Relaxed structures: FrNiBr3

One point defect at a time was put into FrNiBr3: Ni vacancy; Br vacancy; Fr vacancy. The perfect cell has 30 atoms. Its lattice was held, and the atoms relaxed.

FrNiBr3 (P63/mmc), spin-polarized, relaxed in r2SCAN:
{"group": "P6_3/mmc", "cell": {"a": 7.684, "c": 6.288}, "sites": [["Br", "6h", 0.1523, 0.3045, 0.75], ["Fr", "2c", "1/3", "2/3", 0.25], ["Ni", "2a", 0, 0, 0]]}

FrNiBr3 (P63/mmc), spin-polarized, relaxed in PBEsol:
{"group": "P6_3/mmc", "cell": {"a": 7.516, "c": 6.166}, "sites": [["Br", "6h", 0.1528, 0.3056, 0.75], ["Fr", "2c", "1/3", "2/3", 0.25], ["Ni", "2a", 0, 0, 0]]}

A neutral Ni vacancy in FrNiBr3 (P63/mmc), 30-atom cell, spin-polarized, relaxed in r2SCAN:
{"group": "R-3", "cell": {"a": 13.308, "c": 18.864}, "sites": [["Br", "18f", 0.0001, 0.1498, 0.2482], ["Br", "18f", 0.0011, 0.8457, 0.4039], ["Br", "18f", 0.0018, 0.1532, 0.9174], ["Fr", "18f", 0.0003, 0.6743, 0.5816], ["Ni", "3a", 0, 0, 0], ["Ni", "6c", 0, 0, 0.1648], ["Ni", "6c", 0, 0, 0.3335]]}

A neutral Ni vacancy in FrNiBr3 (P63/mmc), 30-atom cell, spin-polarized, relaxed in PBEsol:
{"group": "R-3", "cell": {"a": 13.019, "c": 18.498}, "sites": [["Br", "18f", 0.0001, 0.8497, 0.753], ["Br", "18f", 0.001, 0.844, 0.4021], ["Br", "18f", 0.0022, 0.1535, 0.9178], ["Fr", "18f", 0, 0.3243, 0.4185], ["Ni", "3a", 0, 0, 0], ["Ni", "6c", 0, 0, 0.1646], ["Ni", "6c", 0, 0, 0.3312]]}

A neutral Br vacancy in FrNiBr3 (P63/mmc), 30-atom cell, spin-polarized, relaxed in r2SCAN:
{"group": "C2", "cell": {"a": 14.737, "b": 13.308, "c": 9.929, "beta": 97.87}, "sites": [["Br", "2a", 0, 0.0674, 0], ["Br", "4c", 0.075, 0.4886, 0.6512], ["Br", "4c", 0.0761, 0.8392, 0.1511], ["Br", "4c", 0.0872, 0.339, 0.1894], ["Br", "4c", 0.0899, 0.9917, 0.6786], ["Br", "4c", 0.1672, 0.7635, 0.8295], ["Br", "4c", 0.1722, 0.5778, 0.3284], ["Br", "4c", 0.2364, 0.3397, 0.4888], ["Br", "4c", 0.2432, 0.9898, 0.984], ["Fr", "2a", 0, 0.5818, 0], ["Fr", "2b", 0, 0.7472, 0.5], ["Fr", "4c", 0.1673, 0.2485, 0.8409], ["Fr", "4c", 0.1709, 0.0791, 0.3311], ["Ni", "4c", 0.0835, 0.9149, 0.9151], ["Ni", "4c", 0.0854, 0.4311, 0.4153], ["Ni", "4c", 0.2476, 0.4169, 0.2543]]}

A neutral Br vacancy in FrNiBr3 (P63/mmc), 30-atom cell, spin-polarized, relaxed in PBEsol:
{"group": "C2", "cell": {"a": 14.442, "b": 13.019, "c": 9.722, "beta": 98.0}, "sites": [["Br", "2a", 0, 0.0675, 0], ["Br", "4c", 0.0749, 0.4889, 0.6509], ["Br", "4c", 0.0764, 0.8387, 0.1515], ["Br", "4c", 0.0868, 0.3392, 0.1894], ["Br", "4c", 0.0899, 0.9916, 0.678], ["Br", "4c", 0.1673, 0.7625, 0.8292], ["Br", "4c", 0.1723, 0.5794, 0.3284], ["Br", "4c", 0.2361, 0.3397, 0.4895], ["Br", "4c", 0.2437, 0.9897, 0.9842], ["Fr", "2a", 0, 0.5819, 0], ["Fr", "2b", 0, 0.7471, 0.5], ["Fr", "4c", 0.1674, 0.2482, 0.8414], ["Fr", "4c", 0.1708, 0.0789, 0.3312], ["Ni", "4c", 0.0836, 0.9146, 0.915], ["Ni", "4c", 0.0861, 0.4318, 0.4146], ["Ni", "4c", 0.2478, 0.4168, 0.2542]]}

A neutral Fr vacancy in FrNiBr3 (P63/mmc), 30-atom cell, spin-polarized, relaxed in r2SCAN:
{"group": "R32", "cell": {"a": 13.308, "c": 18.864}, "sites": [["Br", "9d", 0, 0.8198, 0], ["Br", "9e", 0, 0.5127, 0.5], ["Br", "18f", 0.0009, 0.5179, 0.833], ["Br", "18f", 0.0014, 0.8163, 0.6674], ["Fr", "6c", 0, 0, 0.1675], ["Fr", "9d", 0, 0.3361, 0], ["Ni", "18f", 0.0001, 0.666, 0.5832]]}

A neutral Fr vacancy in FrNiBr3 (P63/mmc), 30-atom cell, spin-polarized, relaxed in PBEsol:
{"group": "R32", "cell": {"a": 13.019, "c": 18.498}, "sites": [["Br", "9d", 0, 0.82, 0], ["Br", "9e", 0, 0.5128, 0.5], ["Br", "18f", 0.0005, 0.517, 0.8331], ["Br", "18f", 0.0011, 0.8169, 0.6672], ["Fr", "6c", 0, 0, 0.1673], ["Fr", "9d", 0, 0.3354, 0], ["Ni", "18f", 0, 0.6661, 0.5832]]}
